Relaxed surfaces of Mn4Co3 (I4/mmm)

Miller indices refer to the conventional cell with roughly a = 2.9 Å, c = 20.2 Å. A slab's termination, or an adsorbate's site, needn't be the most stable one. Unless it was free, the lattice is the bulk crystal's, which may come from another functional.

A (001) slab (6 Co and 8 Mn atoms), relaxed in r2SCAN:
14
Lattice="2.8998 0 0 0 2.8998 0 0 0 32.5698" pbc="T T F"
Mn 0 0 7.119
Co 1.45 1.45 8.514
Mn 0 0 9.923
Co 1.45 1.45 11.322
Mn 0 0 12.719
Co 1.45 1.45 14.136
Mn 0 0 15.518
Mn 1.45 1.45 17.052
Co 0 0 18.434
Mn 1.45 1.45 19.851
Co 0 0 21.247
Mn 1.45 1.45 22.646
Co 0 0 24.056
Mn 1.45 1.45 25.45
